Relaxed point defects in B2O3 (Cmc21)

Each is one defect in a periodic cell, named by the atoms that it adds and removes. Nearby atoms may have rearranged, and its site needn't be the most stable one. Unless it was free, the lattice is the bulk crystal's, which may come from another functional.

F in place of one O atom (B48FO71, charge -1), loosely relaxed in r2SCAN:
120
Lattice="-7.8088 4.6171 -4.1322 7.8088 4.6171 -4.1322 0 -9.2341 -4.1322" pbc="T T T"
B -1.181 0.506 -10.716
B 0.557 0.692 -10.737
B -2.659 -1.641 -10.608
B 2.531 -1.459 -10.597
F 0.573 1.915 -10.13
O -1.661 -0.712 -9.992
O 1.511 -0.515 -10.002
O -2.08 1.639 -10.009
B 5.161 -3.079 -8.555
B 1.28 -0.651 -8.561
B -2.553 1.528 -8.591
B 2.761 1.64 -8.555
B -2.706 -3.102 -8.532
B -5.304 -3.031 -8.458
B 2.582 -2.988 -8.543
B -1.294 -0.804 -8.546
B -1.26 3.862 -8.541
B 1.329 3.916 -8.517
O -3.875 1.185 -8.378
O -0.038 8.006 -8.351
O -4.003 -3.489 -8.256
O 3.863 -3.432 -8.271
O 0.01 -1.123 -8.246
O 0.033 3.535 -8.224
O 6.108 -4.108 -7.975
O 3.97 1.158 -8.046
O -1.702 -4.055 -7.914
O -6.419 -3.974 -7.937
O 1.6 -3.976 -7.913
O -2.257 -1.776 -7.929
O 5.576 -1.756 -7.929
O -5.531 -1.693 -7.881
O 2.286 -1.653 -7.927
O -1.637 0.545 -7.929
O 1.65 0.66 -7.942
O -2.224 2.864 -7.935
O 2.308 2.974 -7.885
O -1.665 5.182 -7.921
O 1.618 5.286 -7.899
B -2.673 -6.199 -6.472
B 2.581 -6.184 -6.452
B -1.345 -3.898 -6.466
B 1.25 -3.86 -6.465
B 5.269 -1.658 -6.479
B 2.643 -1.562 -6.482
B -2.589 -1.544 -6.48
B -1.267 0.702 -6.486
B 6.551 0.705 -6.471
B 1.31 0.777 -6.509
B -2.602 3.003 -6.492
B 5.192 3.018 -6.491
B -5.183 3.066 -6.473
B 2.617 3.081 -6.46
B -1.326 5.319 -6.47
B 1.258 5.403 -6.459
B -5.039 -1.533 -6.395
B -6.48 0.736 -6.449
O -3.79 -0.913 -6.315
O -3.95 -5.764 -6.184
O 3.882 -5.817 -6.194
O -0.055 -3.491 -6.199
O 3.965 -1.299 -6.178
O 0.006 1.144 -6.218
O -3.881 3.44 -6.217
O 3.92 3.437 -6.171
O -0.051 5.758 -6.187
O -1.661 -5.245 -5.855
O 2.212 -2.881 -5.857
O -1.541 -0.646 -5.87
O 1.695 -0.555 -5.856
O 6.212 -0.635 -5.863
O -2.28 1.664 -5.866
O 5.553 1.677 -5.864
O -1.622 3.971 -5.859
O -2.358 6.246 -5.864
O 1.631 -5.189 -5.841
O -2.332 -2.92 -5.841
O -5.033 -2.782 -5.781
O -6.087 -0.555 -5.804
O -5.54 1.75 -5.84
O 2.246 1.755 -5.845
O 1.642 4.067 -5.834
O 2.204 6.395 -5.845
B 6.483 3.815 -4.459
B -1.269 -5.379 -4.418
B 1.318 -5.347 -4.373
B -2.597 -3.075 -4.368
B 2.636 -3.029 -4.43
B -1.254 -0.755 -4.415
B 1.321 -0.715 -4.414
B 5.174 1.532 -4.425
B -5.209 1.629 -4.382
B -2.633 1.556 -4.417
B 2.595 1.6 -4.41
B -6.579 3.909 -4.428
B -1.308 3.862 -4.401
B 1.277 3.916 -4.397
O 3.875 1.154 -4.159
O 0.021 -5.761 -4.142
O 0.036 -1.133 -4.124
O -3.927 1.202 -4.111
O -0.009 3.498 -4.116
O -1.585 -4.041 -3.793
O 1.67 -4.003 -3.77
O -2.241 -1.723 -3.8
O 2.302 -1.687 -3.792
O -1.65 0.582 -3.809
O 1.62 0.629 -3.793
O -2.285 2.888 -3.791
O 2.262 2.938 -3.779
O 5.505 2.855 -3.805
O -5.566 2.984 -3.784
B -1.319 0.718 -2.36
B 1.266 0.758 -2.342
O 0.025 -3.507 -2.054
O -0.039 1.13 -2.08
O -1.643 -0.634 -1.763
O 1.638 -0.572 -1.736
O -2.322 1.678 -1.742
O 2.202 1.734 -1.699

F in place of one O atom (B48FO71, charge -3), loosely relaxed in r2SCAN:
120
Lattice="-7.8088 4.6171 -4.1322 7.8088 4.6171 -4.1322 0 -9.2341 -4.1322" pbc="T T T"
B 0.308 0.959 -11.158
F 0.153 2.219 -10.8
B -2.589 -1.612 -10.651
B 2.553 -1.565 -10.538
O -1.545 -0.856 -10.179
B -0.516 0.023 -10.147
O 1.574 -0.811 -9.876
B -0.646 -0.083 -8.576
B -2.617 1.622 -8.58
B 2.664 1.587 -8.583
B 2.694 -3.095 -8.529
B 5.278 -3.111 -8.542
B -5.3 -3.049 -8.509
B -2.753 -3.049 -8.514
B 1.407 -0.79 -8.491
B -1.288 3.907 -8.532
B 1.288 3.893 -8.519
O -0.056 7.961 -8.4
O -4.053 -3.586 -8.298
O 6.287 -4.018 -8.161
O 3.968 -3.508 -8.245
O -3.896 1.21 -8.198
O 3.94 1.192 -8.19
O -0.003 3.486 -8.24
O -6.466 -3.968 -8.003
O 0.103 -1.031 -7.952
O -1.691 -4.04 -7.923
O 1.661 -4.028 -7.911
O -2.476 -1.821 -7.91
O 2.362 -1.762 -7.881
O -5.544 -1.708 -7.909
O 5.586 -1.74 -7.923
O 1.724 0.602 -7.901
O -1.614 0.672 -7.871
O 2.261 2.941 -7.892
O -2.284 2.971 -7.901
O -1.61 5.25 -7.93
O 1.6 5.247 -7.894
B -2.671 -1.589 -6.559
B -2.666 -6.2 -6.483
B 2.649 -6.183 -6.473
B -1.324 -3.887 -6.492
B 1.3 -3.882 -6.47
B -6.517 0.733 -6.452
B 1.321 0.732 -6.484
B 6.513 0.717 -6.488
B 2.606 3.047 -6.477
B 5.188 3.037 -6.524
B -5.202 3.066 -6.459
B -2.613 3.056 -6.474
B -5.155 -1.601 -6.392
B 2.673 -1.581 -6.45
B 5.227 -1.648 -6.435
B -1.291 0.728 -6.445
B -1.319 5.368 -6.447
B 1.277 5.354 -6.434
O -3.941 -5.792 -6.189
O 3.928 -5.805 -6.21
O -0.007 -3.52 -6.221
O -3.894 -1.072 -6.161
O 3.937 -1.141 -6.198
O 0.021 1.131 -6.178
O -3.907 3.443 -6.178
O 3.9 3.444 -6.215
O -0.015 5.762 -6.144
O -1.691 -5.224 -5.875
O 1.705 -5.187 -5.859
O -2.284 -2.928 -5.851
O -1.619 -0.611 -5.884
O -2.28 1.709 -5.853
O 5.523 1.689 -5.9
O -1.612 3.994 -5.854
O -2.377 6.228 -5.893
O 2.281 -2.904 -5.825
O 5.509 -2.863 -5.79
O -5.409 -2.846 -5.8
O -6.166 -0.563 -5.816
O 1.677 -0.596 -5.841
O 6.194 -0.586 -5.846
O -5.567 1.739 -5.832
O 2.279 1.714 -5.849
O 1.602 3.993 -5.841
O 2.336 6.23 -5.848
B -1.3 -0.743 -4.459
B 6.479 3.893 -4.48
B -1.307 -5.359 -4.439
B 1.327 -5.332 -4.42
B -2.606 -3.052 -4.422
B 2.636 -3.04 -4.378
B 1.294 -0.729 -4.416
B -5.232 1.613 -4.379
B -2.647 1.583 -4.424
B 2.624 1.567 -4.414
B 5.185 1.579 -4.445
B -6.604 3.857 -4.417
B -1.31 3.89 -4.396
B 1.283 3.875 -4.392
O 0.015 -5.66 -4.319
O -0.001 -1.121 -4.152
O 3.902 1.128 -4.159
O -3.939 1.205 -4.127
O -0.011 3.498 -4.093
O 5.451 2.903 -3.893
O -1.628 -4.028 -3.803
O 1.66 -4.01 -3.768
O -2.265 -1.71 -3.829
O 2.265 -1.693 -3.774
O -1.664 0.603 -3.841
O 1.633 0.61 -3.8
O -5.588 2.945 -3.766
O -2.298 2.911 -3.809
O 2.28 2.906 -3.795
B -1.33 0.729 -2.394
B 1.268 0.753 -2.358
O -0.005 -3.477 -2.096
O -0.033 1.135 -2.136
O -1.642 -0.632 -1.834
O -2.313 1.699 -1.789
O 1.63 -0.582 -1.734
O 2.216 1.734 -1.73

F in place of one O atom (B48FO71, charge -2, atomic moments summing to 0.6 μB), loosely relaxed in r2SCAN:
120
Lattice="-7.8088 4.6171 -4.1322 7.8088 4.6171 -4.1322 0 -9.2341 -4.1322" pbc="T T T"
B -2.632 -1.634 -10.609
B 2.569 -1.529 -10.571
B -1.338 0.608 -10.613
F 0.214 2.45 -10.557
B 0.13 1.189 -10.19
O -1.671 -0.686 -9.987
O 1.602 -0.742 -9.96
B 1.301 -0.729 -8.615
B 2.688 1.585 -8.586
B -5.281 -3.094 -8.477
B -2.666 -3.082 -8.536
B 2.621 -3.057 -8.541
B 5.197 -3.072 -8.537
B -1.275 -0.787 -8.544
B -2.619 1.546 -8.541
B -1.266 3.876 -8.538
B 1.336 3.911 -8.522
O -3.941 -3.473 -8.258
O -3.912 1.18 -8.255
O 0.027 3.517 -8.253
O 0.003 8.057 -8.3
O 3.913 -3.459 -8.24
O 0.006 -1.123 -8.223
O 3.956 1.179 -8.147
O -6.284 -3.971 -8.027
O 6.145 -4.075 -7.933
O -1.652 -4.043 -7.927
O 1.632 -4.036 -7.916
O -2.255 -1.754 -7.928
O 2.276 -1.751 -7.909
O -5.523 -1.695 -7.909
O 5.573 -1.731 -7.917
O -1.654 0.566 -7.93
O 1.7 0.59 -7.932
O -2.24 2.886 -7.925
O 2.285 2.937 -7.887
O -1.635 5.202 -7.917
O 1.632 5.257 -7.897
B -2.647 -6.2 -6.47
B 2.616 -6.216 -6.475
B -1.308 -3.897 -6.481
B 1.289 -3.902 -6.473
B -2.586 -1.563 -6.484
B 2.608 -1.596 -6.493
B 5.193 -1.604 -6.476
B -1.263 0.716 -6.495
B 1.322 0.723 -6.527
B 6.536 0.712 -6.472
B -2.606 3.019 -6.48
B 2.619 3.04 -6.472
B 5.202 3.038 -6.478
B -5.199 3.068 -6.469
B -1.282 5.33 -6.464
B 1.302 5.358 -6.451
B -5.101 -1.584 -6.421
B -6.48 0.73 -6.445
O -3.819 -1.038 -6.264
O 0.023 1.139 -6.25
O -3.91 -5.811 -6.164
O 3.907 -5.814 -6.216
O -0.012 -3.512 -6.205
O 3.903 -1.206 -6.2
O -3.887 3.442 -6.213
O 3.917 3.434 -6.177
O -0.003 5.744 -6.168
O -1.669 -5.22 -5.867
O 1.68 -5.212 -5.86
O 5.503 -2.952 -5.855
O -1.562 -0.623 -5.868
O 1.64 -0.611 -5.865
O -2.26 1.682 -5.862
O 2.283 1.699 -5.865
O 5.558 1.697 -5.86
O -1.616 3.982 -5.859
O -2.303 6.264 -5.865
O -2.28 -2.914 -5.849
O 2.256 -2.921 -5.846
O -5.297 -2.82 -5.804
O 6.152 -0.61 -5.843
O -6.06 -0.532 -5.797
O -5.541 1.747 -5.845
O 1.62 3.993 -5.848
O 2.309 6.257 -5.85
B -1.277 -5.351 -4.435
B 1.332 -5.362 -4.403
B -2.602 -3.051 -4.39
B 2.61 -3.04 -4.4
B -1.263 -0.742 -4.414
B 1.307 -0.73 -4.419
B -5.199 1.628 -4.383
B -2.622 1.559 -4.414
B 2.617 1.564 -4.427
B 5.198 1.556 -4.414
B 6.54 3.848 -4.423
B -1.291 3.86 -4.402
B 1.291 3.868 -4.406
B -6.523 3.971 -4.366
O 0.016 -5.706 -4.279
O 3.907 1.153 -4.15
O 0.021 -1.138 -4.12
O -3.91 1.177 -4.136
O -0.001 3.468 -4.112
O -1.6 -4.02 -3.791
O 1.644 -4.007 -3.774
O -2.244 -1.705 -3.795
O 2.287 -1.696 -3.799
O -1.633 0.592 -3.804
O 1.636 0.607 -3.815
O -5.521 2.945 -3.782
O -2.278 2.894 -3.794
O 2.277 2.9 -3.803
O 5.542 2.875 -3.798
B -1.283 0.728 -2.349
B 1.303 0.737 -2.344
O -0.002 1.137 -2.101
O 0.015 -3.529 -2.049
O 1.635 -0.596 -1.763
O 2.271 1.71 -1.753
O -1.624 -0.616 -1.742
O -2.271 1.688 -1.723

F in place of one O atom (B48FO71, atomic moments summing to 0.6 μB), loosely relaxed in r2SCAN:
120
Lattice="-7.8088 4.6171 -4.1322 7.8088 4.6171 -4.1322 0 -9.2341 -4.1322" pbc="T T T"
B -2.62 -1.579 -10.623
B 2.646 -1.649 -10.592
B -1.419 0.74 -10.604
F -0.173 1.181 -10.299
O -1.656 -0.589 -10
O 1.711 -0.625 -9.995
B -5.18 -3.014 -8.595
B -2.592 -3.025 -8.563
B 5.182 -3.048 -8.551
B -1.286 -0.718 -8.553
B 1.302 -0.709 -8.565
B -1.298 3.875 -8.552
B 2.603 -3.056 -8.537
B -2.657 1.577 -8.532
B 2.608 1.615 -8.522
B 1.28 3.893 -8.546
O 3.896 -3.451 -8.271
O -3.884 -3.398 -8.345
O 0.008 -1.109 -8.313
O 3.894 1.185 -8.269
O -0.007 3.476 -8.283
O -3.933 1.17 -8.227
O 0.021 8.13 -8.248
O -6.121 -3.986 -7.934
O -1.635 -4.015 -7.931
O 1.624 -4.022 -7.919
O 6.156 -4.013 -7.917
O -5.53 -1.681 -7.937
O -2.247 -1.699 -7.93
O 2.255 -1.713 -7.925
O 5.524 -1.708 -7.928
O -1.644 0.615 -7.934
O 1.634 0.614 -7.929
O -2.286 2.911 -7.93
O 2.269 2.932 -7.912
O -1.636 5.214 -7.936
O 1.618 5.223 -7.927
B -5.549 -4.076 -6.563
B -2.587 -6.229 -6.472
B 2.609 -6.18 -6.492
B -1.296 -3.884 -6.48
B 1.279 -3.878 -6.473
B -2.611 -1.568 -6.484
B 2.595 -1.567 -6.484
B 5.152 -1.556 -6.485
B -5.194 -1.538 -6.482
B -6.534 0.75 -6.478
B -1.291 0.742 -6.481
B 1.282 0.738 -6.483
B 6.508 0.732 -6.481
B -5.2 3.05 -6.476
B -2.622 3.046 -6.477
B 2.615 3.049 -6.466
B 5.191 3.043 -6.474
B -1.29 5.347 -6.489
B 1.277 5.334 -6.476
O 3.902 -5.789 -6.22
O -0.01 -3.475 -6.2
O -3.897 -1.157 -6.216
O 3.874 -1.131 -6.211
O -0.004 1.148 -6.207
O -3.909 3.441 -6.198
O 3.905 3.449 -6.187
O -0.006 5.739 -6.201
O -3.872 -5.937 -6.134
O -1.63 -5.227 -5.863
O 1.626 -5.213 -5.864
O -2.279 -2.91 -5.865
O 2.27 -2.908 -5.857
O 5.432 -2.911 -5.866
O -6.171 -0.579 -5.862
O -1.624 -0.603 -5.868
O 1.606 -0.604 -5.868
O 6.16 -0.613 -5.868
O -5.553 1.717 -5.86
O -2.275 1.707 -5.863
O 2.275 1.701 -5.863
O 5.522 1.699 -5.866
O -1.639 4.012 -5.861
O 1.617 3.998 -5.86
O -2.249 6.334 -5.876
O 2.254 6.279 -5.852
O -5.593 -2.838 -5.812
B -1.295 -5.356 -4.411
B 1.278 -5.35 -4.411
B -2.625 -3.039 -4.415
B 2.595 -3.038 -4.402
B -1.291 -0.735 -4.414
B 1.278 -0.731 -4.415
B -5.197 1.571 -4.415
B -2.622 1.563 -4.414
B 2.613 1.573 -4.416
B 5.191 1.571 -4.416
B -6.498 3.906 -4.392
B -1.297 3.88 -4.411
B 1.277 3.877 -4.411
B 6.539 3.879 -4.406
O -0.008 -5.757 -4.127
O -0.006 -1.136 -4.126
O -3.909 1.156 -4.144
O 3.902 1.184 -4.124
O -0.01 3.478 -4.131
O -1.644 -4.016 -3.797
O 1.602 -4 -3.798
O -2.276 -1.703 -3.795
O 2.263 -1.694 -3.797
O -1.634 0.597 -3.795
O 1.631 0.604 -3.8
O -5.517 2.901 -3.787
O -2.277 2.901 -3.795
O 2.263 2.914 -3.802
O 5.55 2.909 -3.801
B 1.291 0.733 -2.352
B -1.274 0.718 -2.343
O -0.016 -3.483 -2.058
O 0.008 1.128 -2.071
O 2.262 1.722 -1.753
O -1.617 -0.618 -1.725
O 1.64 -0.594 -1.725
O -2.23 1.681 -1.72

F in place of one O atom (B48FO71, charge +1), loosely relaxed in r2SCAN:
120
Lattice="-7.8088 4.6171 -4.1322 7.8088 4.6171 -4.1322 0 -9.2341 -4.1322" pbc="T T T"
B 1.172 0.571 -10.677
B -2.62 -1.583 -10.608
B 2.625 -1.606 -10.625
B -1.329 0.73 -10.611
O -0.01 1.106 -10.338
O -1.64 -0.604 -9.99
O 1.61 -0.637 -10.006
B -1.281 3.879 -8.555
B 1.306 3.876 -8.553
B -2.607 -3.053 -8.543
B 2.618 -3.051 -8.548
B -5.178 -3.041 -8.533
B 5.185 -3.045 -8.547
B 1.283 -0.755 -8.533
B -1.288 -0.729 -8.545
B -2.618 1.574 -8.539
B 2.638 1.543 -8.429
O 3.901 -3.446 -8.26
O -0.003 -1.132 -8.26
O 3.918 1.148 -8.28
O -3.911 1.169 -8.261
O 0.02 3.468 -8.317
O 0.002 8.104 -8.263
O -3.902 -3.43 -8.241
O -6.174 -4.024 -7.92
O -1.631 -4.019 -7.928
O 1.632 -4.013 -7.935
O 6.165 -4.018 -7.925
O -5.518 -1.655 -7.926
O -2.261 -1.707 -7.923
O 2.267 -1.704 -7.934
O 5.533 -1.705 -7.93
O -1.632 0.603 -7.927
O 1.64 0.595 -7.912
O -2.262 2.909 -7.931
O 2.287 2.893 -7.935
O -1.623 5.213 -7.931
O 1.641 5.201 -7.938
B -5.097 -1.247 -6.629
B -2.619 -6.194 -6.483
B 2.618 -6.187 -6.475
B -1.281 -3.892 -6.483
B 1.289 -3.872 -6.49
B -2.551 -1.581 -6.481
B 2.614 -1.569 -6.48
B 5.184 -1.569 -6.483
B -1.28 0.744 -6.477
B 1.284 0.734 -6.454
B 6.505 0.737 -6.475
B -6.548 0.79 -6.495
B -2.605 3.045 -6.48
B 2.619 3.047 -6.459
B 5.189 3.044 -6.472
B -5.177 3.056 -6.486
B -1.282 5.346 -6.48
B 1.289 5.342 -6.483
O -3.912 -5.793 -6.207
O 3.905 -5.795 -6.189
O 0.001 -3.48 -6.203
O -3.866 -1.167 -6.186
O 3.899 -1.163 -6.204
O 0.003 1.153 -6.198
O -3.893 3.446 -6.197
O 3.903 3.452 -6.195
O 0.006 5.753 -6.207
O -1.638 -5.221 -5.863
O 1.632 -5.208 -5.867
O -2.262 -2.907 -5.862
O 2.276 -2.904 -5.868
O 5.529 -2.911 -5.86
O -6.136 -0.579 -5.897
O -1.605 -0.607 -5.862
O 1.624 -0.601 -5.856
O 6.168 -0.601 -5.867
O -5.542 1.715 -5.876
O -2.268 1.702 -5.864
O 2.28 1.703 -5.854
O 5.52 1.701 -5.862
O -1.618 4.007 -5.864
O 1.625 4.004 -5.864
O -2.271 6.315 -5.856
O 2.283 6.305 -5.871
F -5.546 -3 -5.806
B -1.299 -5.356 -4.415
B 1.255 -5.32 -4.44
B -2.596 -3.038 -4.41
B 2.617 -3.024 -4.422
B -1.277 -0.733 -4.402
B 1.29 -0.73 -4.403
B -5.187 1.563 -4.425
B -2.613 1.57 -4.415
B 2.621 1.571 -4.399
B 5.192 1.566 -4.407
B -6.519 3.854 -4.439
B -1.284 3.873 -4.414
B 1.284 3.877 -4.408
B 6.514 3.876 -4.413
O -3.903 1.161 -4.151
O -0.005 -5.754 -4.138
O 0.006 -1.139 -4.116
O 3.906 1.168 -4.117
O 0.001 3.474 -4.123
O -1.629 -4.011 -3.796
O 1.606 -3.984 -3.811
O -2.275 -1.706 -3.796
O 2.288 -1.69 -3.801
O -1.628 0.601 -3.794
O 1.628 0.612 -3.786
O -5.537 2.895 -3.807
O -2.271 2.906 -3.798
O 2.273 2.912 -3.789
O 5.539 2.905 -3.79
B -1.291 0.735 -2.342
B 1.281 0.743 -2.338
O -0.016 -3.472 -2.053
O -0.005 1.134 -2.055
O -1.635 -0.608 -1.727
O 1.638 -0.602 -1.734
O -2.279 1.704 -1.73
O 2.264 1.715 -1.705

F in place of one O atom (B48FO71, charge +1), relaxed in HSE06:
120
Lattice="-7.8088 4.6171 -4.1322 7.8088 4.6171 -4.1322 0 -9.2341 -4.1322" pbc="T T T"
B -2.627 -1.611 -10.622
B 2.626 -1.611 -10.622
B -1.484 0.683 -10.63
B 1.48 0.684 -10.63
F 0.001 1.086 -10.368
O -1.652 -0.589 -9.993
O 1.652 -0.589 -9.993
B -5.178 -3.011 -8.561
B 5.177 -3.011 -8.561
B -2.601 -3.038 -8.543
B 2.6 -3.037 -8.543
B -1.298 -0.726 -8.521
B 1.298 -0.726 -8.522
B -2.616 1.583 -8.518
B 2.615 1.583 -8.519
B -1.295 3.885 -8.547
B 1.294 3.885 -8.547
O -3.9 -3.411 -8.278
O 3.899 -3.411 -8.277
O 0 -1.108 -8.297
O -3.905 1.187 -8.289
O 3.904 1.187 -8.289
O -0.001 3.484 -8.3
O 0 8.137 -8.262
O -6.145 -4.015 -7.908
O -1.647 -4.015 -7.924
O 1.646 -4.015 -7.925
O 6.144 -4.015 -7.907
O -5.546 -1.7 -7.927
O -2.255 -1.704 -7.921
O 2.254 -1.703 -7.921
O 5.546 -1.7 -7.927
O -1.639 0.603 -7.919
O 1.638 0.604 -7.919
O -2.262 2.904 -7.922
O 2.26 2.905 -7.922
O -1.645 5.207 -7.927
O 1.644 5.207 -7.928
B -2.604 -6.189 -6.484
B 2.603 -6.189 -6.484
B -1.291 -3.881 -6.48
B 1.291 -3.881 -6.481
B -2.605 -1.576 -6.471
B 2.604 -1.576 -6.471
B -5.192 -1.546 -6.491
B 5.191 -1.547 -6.491
B -6.518 0.738 -6.483
B -1.292 0.735 -6.462
B 1.291 0.735 -6.463
B 6.517 0.737 -6.482
B -5.193 3.037 -6.477
B -2.611 3.042 -6.471
B 2.61 3.042 -6.47
B 5.192 3.037 -6.478
B -1.29 5.34 -6.482
B 1.29 5.34 -6.483
O -3.906 -5.814 -6.218
O 3.905 -5.814 -6.218
O 0 -3.497 -6.213
O -3.903 -1.197 -6.207
O 3.902 -1.197 -6.206
O 0 1.121 -6.202
O -3.903 3.425 -6.206
O 3.902 3.424 -6.205
O 0 5.733 -6.218
O -1.647 -5.208 -5.859
O 1.648 -5.207 -5.858
O -5.575 -2.901 -5.852
O -2.257 -2.901 -5.858
O 2.256 -2.901 -5.857
O 5.574 -2.902 -5.852
O -6.16 -0.596 -5.863
O -1.645 -0.594 -5.852
O 1.645 -0.594 -5.852
O 6.159 -0.597 -5.863
O -5.549 1.708 -5.86
O -2.259 1.712 -5.853
O 2.258 1.712 -5.852
O 5.548 1.708 -5.86
O -1.644 4.019 -5.857
O 1.643 4.02 -5.857
O -2.254 6.328 -5.858
O 2.254 6.328 -5.858
B -1.291 -5.337 -4.418
B 1.29 -5.338 -4.418
B -2.608 -3.035 -4.413
B 2.607 -3.034 -4.413
B -1.292 -0.73 -4.405
B 1.292 -0.73 -4.405
B -5.195 1.565 -4.42
B -2.61 1.578 -4.407
B 2.609 1.578 -4.408
B 5.194 1.564 -4.421
B -6.513 3.865 -4.421
B -1.291 3.888 -4.412
B 1.291 3.887 -4.412
B 6.513 3.865 -4.421
O -0.001 -5.737 -4.143
O 0 -1.116 -4.138
O -3.904 1.192 -4.143
O 3.903 1.192 -4.142
O 0 3.505 -4.143
O -1.643 -4.015 -3.794
O 1.642 -4.015 -3.794
O -2.263 -1.71 -3.788
O 2.262 -1.709 -3.788
O -1.644 0.599 -3.783
O 1.644 0.598 -3.783
O -5.556 2.897 -3.793
O -2.257 2.909 -3.791
O 2.257 2.908 -3.79
O 5.555 2.896 -3.793
B -1.291 0.73 -2.343
B 1.291 0.73 -2.343
O -0.001 -3.5 -2.074
O 0 1.11 -2.062
O -1.649 -0.599 -1.716
O 1.648 -0.599 -1.716
O -2.256 1.717 -1.722
O 2.256 1.717 -1.722

F in place of one O atom (B48FO71, atomic moments summing to 0.6 μB), relaxed in HSE06:
120
Lattice="-7.8088 4.6171 -4.1322 7.8088 4.6171 -4.1322 0 -9.2341 -4.1322" pbc="T T T"
B 2.642 -1.65 -10.592
B -2.617 -1.584 -10.624
B -1.431 0.737 -10.605
F -0.18 1.161 -10.314
O -1.68 -0.581 -9.993
O 1.735 -0.613 -9.986
B -5.184 -3.011 -8.593
B -2.588 -3.02 -8.563
B 5.186 -3.041 -8.552
B -1.292 -0.714 -8.554
B 1.31 -0.703 -8.564
B -1.304 3.879 -8.551
B 2.596 -3.049 -8.537
B -2.651 1.58 -8.532
B 2.605 1.618 -8.52
B 1.285 3.895 -8.546
O -3.884 -3.376 -8.356
O 3.894 -3.428 -8.287
O 0.009 -1.085 -8.332
O 3.897 1.208 -8.278
O -0.007 3.496 -8.294
O 0.019 8.155 -8.26
O -3.933 1.19 -8.237
O -6.098 -3.995 -7.925
O -1.654 -4.022 -7.926
O 1.638 -4.027 -7.917
O 6.134 -4.02 -7.913
O -5.544 -1.689 -7.929
O -2.229 -1.707 -7.924
O 2.239 -1.719 -7.917
O 5.536 -1.713 -7.924
O -1.659 0.607 -7.929
O 1.651 0.608 -7.921
O -2.272 2.904 -7.925
O 2.254 2.925 -7.906
O -1.652 5.207 -7.931
O 1.635 5.214 -7.923
B -5.531 -4.07 -6.556
B -2.581 -6.232 -6.473
B 2.601 -6.186 -6.492
B -1.3 -3.889 -6.481
B 1.286 -3.884 -6.474
B -2.603 -1.573 -6.484
B 2.587 -1.572 -6.481
B 5.155 -1.562 -6.486
B -5.197 -1.545 -6.48
B -6.529 0.743 -6.477
B -1.297 0.738 -6.48
B 1.287 0.733 -6.481
B 6.502 0.725 -6.481
B -5.205 3.044 -6.474
B -2.618 3.041 -6.477
B 2.61 3.045 -6.465
B 5.197 3.038 -6.475
B -1.297 5.343 -6.488
B 1.283 5.332 -6.477
O 3.899 -5.812 -6.234
O -0.008 -3.497 -6.212
O -3.894 -1.178 -6.231
O 3.872 -1.15 -6.224
O -0.004 1.129 -6.221
O -3.91 3.42 -6.208
O 3.906 3.429 -6.199
O -0.007 5.717 -6.214
O -3.871 -5.954 -6.149
O -1.647 -5.219 -5.857
O 1.641 -5.207 -5.857
O -2.261 -2.904 -5.86
O 2.254 -2.902 -5.85
O 5.439 -2.907 -5.862
O -6.155 -0.574 -5.855
O -1.639 -0.595 -5.86
O 1.621 -0.597 -5.86
O 6.142 -0.608 -5.861
O -5.567 1.722 -5.855
O -2.26 1.713 -5.858
O 2.259 1.708 -5.857
O 5.538 1.704 -5.861
O -1.658 4.02 -5.856
O 1.634 4.008 -5.855
O -2.233 6.342 -5.87
O -5.6 -2.834 -5.805
O 2.238 6.291 -5.848
B -1.3 -5.351 -4.411
B 1.285 -5.347 -4.409
B -2.617 -3.035 -4.415
B 2.589 -3.035 -4.401
B -1.297 -0.73 -4.412
B 1.284 -0.729 -4.413
B -5.203 1.576 -4.415
B -2.615 1.568 -4.414
B 2.608 1.577 -4.415
B 5.196 1.575 -4.417
B -6.492 3.912 -4.389
B -1.303 3.885 -4.412
B 1.282 3.882 -4.412
B 6.531 3.885 -4.405
O -3.909 1.177 -4.158
O -0.008 -5.737 -4.141
O -0.006 -1.115 -4.137
O 3.902 1.203 -4.137
O -0.011 3.499 -4.144
O -1.656 -4.022 -3.792
O 1.618 -4.009 -3.791
O -2.261 -1.711 -3.79
O 2.248 -1.704 -3.79
O -1.648 0.592 -3.789
O 1.647 0.596 -3.796
O -5.535 2.893 -3.78
O -2.263 2.896 -3.79
O 2.246 2.907 -3.797
O 5.566 2.9 -3.796
B 1.298 0.726 -2.352
B -1.279 0.713 -2.342
O -0.017 -3.508 -2.069
O 0.009 1.105 -2.084
O -1.632 -0.612 -1.721
O 1.655 -0.589 -1.718
O -2.215 1.689 -1.715
O 2.247 1.727 -1.747
